Relaxed structures from a DFT study of the aqueous cleavage of the Si-N bond of Si(NH2)2F-NHSiH3 (a cluster model of silicon nitride) by H3PO4; 4 further explicit waters

They can include metastable forms and fragments. Learned potentials proposed many of the starting structures.

The reactants' complex (1 F, 19 H, 3 N, 8 O, 1 P and 2 Si atoms, singlet), relaxed in B3LYP-D4 in a continuum of water:
34
pbc="F F F"
N -1.969 -0.874 3.234
Si -1.177 0.467 2.626
N -2.357 1.242 1.49
F -0.918 1.674 3.668
N 0.283 0.141 1.864
Si 1.806 0.977 1.835
O -1.371 -1.456 -2.676
P -1.14 -0.74 -1.271
O -0.222 -1.575 -0.408
O -0.416 0.655 -1.611
O -2.489 -0.398 -0.71
O 2.198 -2.064 -1.395
O 0.823 -2.513 -3.726
O -0.987 3.022 -0.219
O 2.174 0.559 -2.101
H -1.466 -1.64 3.677
H -2.961 -0.879 3.465
H -3.255 1.5 1.918
H -2.548 0.592 0.676
H 0.203 -0.591 1.134
H 2.85 0.007 1.431
H 2.1 1.515 3.184
H 1.822 2.109 0.871
H -0.542 -1.844 -3.093
H -1.947 2.093 1.04
H 0.576 0.61 -1.785
H 2.761 -2.632 -0.85
H 1.33 -1.957 -0.914
H 1.192 -1.955 -4.428
H 1.458 -2.437 -2.974
H -0.146 3.367 0.118
H -0.74 2.227 -0.743
H 2.4 -0.355 -1.803
H 2.677 1.154 -1.525

The products' complex (1 F, 19 H, 3 N, 8 O, 1 P and 2 Si atoms, singlet), relaxed in B3LYP-D4 in a continuum of water:
34
pbc="F F F"
N 1.426 1.486 -1.623
Si 0.569 1.946 0.037
N -0.207 2.487 1.691
F 1.453 3.319 0.036
N -1.833 -1.308 -0.646
Si -2.573 -1.423 -2.225
O 0.676 -1.543 1.853
P 1.461 -0.938 0.716
O 2.935 -1.2 0.659
O 0.821 -1.344 -0.679
O 1.245 0.65 0.801
O -1.27 -3.45 1.497
O -0.945 1.922 -0.613
O 4.134 0.755 -0.834
O -1.393 0.046 2.713
H 1.077 0.599 -2.004
H 2.446 1.346 -1.477
H -0.758 1.703 2.096
H -0.829 3.297 1.603
H -2.027 -0.436 -0.146
H -2.089 -2.672 -2.859
H -4.059 -1.446 -2.197
H -2.129 -0.242 -3.003
H 4.685 0.343 -1.516
H -2.001 -2.087 0.002
H -1.071 1.679 -1.541
H -0.213 -1.341 -0.694
H 3.783 0.001 -0.295
H 1.312 2.198 -2.352
H -1.732 -3.501 2.346
H -0.55 -2.788 1.641
H 0.503 2.735 2.388
H -0.671 -0.556 2.406
H -2.177 -0.238 2.22

An intermediate (1 F, 19 H, 3 N, 8 O, 1 P and 2 Si atoms, singlet), relaxed in B3LYP-D4 in a continuum of water:
34
pbc="F F F"
N -1.364 -2.059 -0.261
Si 0.096 -0.967 0.461
N -0.602 -1.101 2.043
F 1.363 0.031 1.101
N 1.268 -1.959 -0.32
Si 2.986 -1.748 -0.305
O -0.524 0.659 -2.966
P -0.349 1.286 -1.632
O 1.103 1.896 -1.525
O -1.386 2.438 -1.399
O -0.552 0.332 -0.423
O -1.094 -1.996 -3.173
O 1.481 2.704 0.967
O -1.269 3.266 1.023
O -2.288 1.159 2.434
H -1.363 -3.02 0.094
H -1.317 -2.116 -1.296
H -1.225 -1.877 2.259
H 0.015 -0.928 2.835
H -1.725 0.355 2.267
H 3.575 -1.848 1.055
H 3.556 -2.844 -1.132
H 3.424 -0.456 -0.892
H -1.646 2.519 1.557
H 0.943 -2.748 -0.876
H 1.555 1.771 1.261
H -1.389 2.81 -0.435
H -0.298 3.201 1.153
H -2.281 -1.663 -0.032
H 2.281 3.157 1.274
H -0.856 -1.037 -3.149
H -0.276 -2.449 -3.426
H 1.32 2.308 -0.635
H -3.163 0.925 2.091

An intermediate (1 F, 19 H, 3 N, 8 O, 1 P and 2 Si atoms, singlet), relaxed in B3LYP-D4 in a continuum of water:
34
pbc="F F F"
N -2.393 0.491 0.915
Si -0.5 0.581 1.286
N 1.35 0.895 1.759
F -0.884 1.413 2.647
N -0.336 -1.121 1.273
Si 0.957 -2.225 1.64
O 1.711 0.604 -1.225
P 0.537 1.668 -1.405
O 1.151 3.037 -1.39
O -0.341 1.291 -2.566
O -0.335 1.522 -0.069
O -2.412 -0.263 -1.887
O 1.723 3.725 1.19
O 1.312 -1.813 -2.143
O -1.209 -2.688 -1.651
H -2.567 0.143 -0.047
H -2.92 -0.097 1.569
H 2.01 0.495 1.082
H 1.62 0.573 2.694
H -1.178 -1.626 0.996
H 2.177 -1.92 0.853
H 1.338 -2.163 3.075
H 0.477 -3.587 1.316
H 1.515 -0.33 -1.561
H 0.407 -2.177 -1.953
H 2.637 4.04 1.244
H -3.141 -0.151 -2.514
H 1.932 -2.428 -1.722
H -2.815 1.424 0.961
H 1.565 3.551 0.227
H -1.679 0.337 -2.201
H 1.53 1.919 1.732
H -1.522 -3.274 -2.357
H -1.717 -1.845 -1.769

An intermediate (1 F, 19 H, 3 N, 8 O, 1 P and 2 Si atoms, singlet), relaxed in B3LYP-D4 in a continuum of water:
34
pbc="F F F"
N 0.908 -1.823 -0.523
Si 1.168 -0.04 0.191
N 2.129 0.417 -1.425
F 2.63 -0.58 0.864
N 0.253 -0.647 1.798
Si 0.091 0.555 3.14
O -2.499 1.542 0.022
P -1.283 1.594 -0.871
O -1.564 1.622 -2.352
O -0.398 2.889 -0.509
O -0.341 0.378 -0.536
O -2.649 -0.763 1.332
O 1.364 1.551 0.855
O -1.873 -2.688 -0.441
O 0.317 0.234 -3.694
H -0.086 -2.129 -0.483
H 1.463 -2.523 -0.021
H 2.967 -0.156 -1.568
H 1.546 0.34 -2.282
H -0.713 -0.941 1.569
H -0.745 1.677 2.688
H -0.601 -0.174 4.23
H 1.433 0.954 3.599
H -2.257 -2.014 0.172
H 0.716 -1.488 2.165
H 2.253 1.78 1.157
H -3.438 -0.811 1.89
H -2.271 -2.493 -1.303
H 1.176 -1.909 -1.508
H 0.353 2.623 0.094
H -2.674 0.125 0.872
H 2.453 1.388 -1.384
H 0.572 0.74 -4.479
H -0.401 0.771 -3.261

An intermediate (1 F, 19 H, 3 N, 8 O, 1 P and 2 Si atoms, singlet), relaxed in B3LYP-D4 in a continuum of water:
34
pbc="F F F"
N 1.751 0.108 -0.993
Si 1.064 -0.657 0.663
N 0.525 -1.149 2.445
F 2.669 -0.877 1.141
N 0.845 -2.263 -0.021
Si -0.536 -2.853 -0.848
O -2.716 0.823 1.087
P -1.55 1.02 0.165
O -2.118 0.978 -1.32
O -0.73 2.292 0.379
O -0.559 -0.196 0.258
O -2.399 -1.318 2.715
O 1.266 1.129 1.42
O -0.171 1.234 -3.092
O 0.686 3.366 -1.671
H 2.484 -0.5 -1.369
H 2.165 1.041 -0.903
H 0.817 -0.474 3.156
H -0.503 -1.255 2.537
H 1.64 -2.895 0.036
H -0.892 -2.069 -2.062
H -0.231 -4.241 -1.295
H -1.766 -2.92 -0.012
H 0.185 2.1 -2.763
H 0.321 4.237 -1.887
H 2.148 1.533 1.409
H -2.688 -1.056 3.602
H -1.418 1.056 -2.036
H 1.032 0.188 -1.723
H 0.571 1.786 1.058
H -2.572 -0.524 2.144
H 0.94 -2.049 2.704
H 0.148 3.039 -0.904
H -0.407 1.369 -4.022

An intermediate (1 F, 19 H, 3 N, 8 O, 1 P and 2 Si atoms, singlet), relaxed in B3LYP-D4 in a continuum of water:
34
pbc="F F F"
N 1.596 0.921 -0.834
Si 0.803 0.018 0.712
N 0.125 -0.83 2.33
F 2.389 -0.447 1.157
N 0.554 -1.502 -0.247
Si 1.713 -2.781 -0.351
O -2.937 1.537 1.305
P -1.796 1.745 0.368
O -2.359 2.049 -1.068
O -0.891 2.984 0.762
O -0.844 0.535 0.255
O -2.834 -0.976 2.39
O 0.972 1.523 1.624
O -0.577 1.683 -2.904
O -0.275 -0.976 -2.913
H 0.9 1.331 -1.468
H 2.162 0.284 -1.402
H 0.36 -0.282 3.161
H -0.904 -0.942 2.332
H -0.403 -1.849 -0.164
H 2.117 -3.382 0.951
H 1.123 -3.877 -1.168
H 2.945 -2.308 -1.032
H -0.712 2.071 -3.782
H 0.077 -1.146 -1.996
H 1.873 1.727 1.91
H -3.182 -0.948 3.293
H -1.681 1.956 -1.821
H 2.214 1.684 -0.545
H -0.033 2.619 1.178
H -2.946 -0.057 2.043
H 0.527 -1.762 2.467
H 0.415 -1.3 -3.512
H -0.49 0.698 -3.033
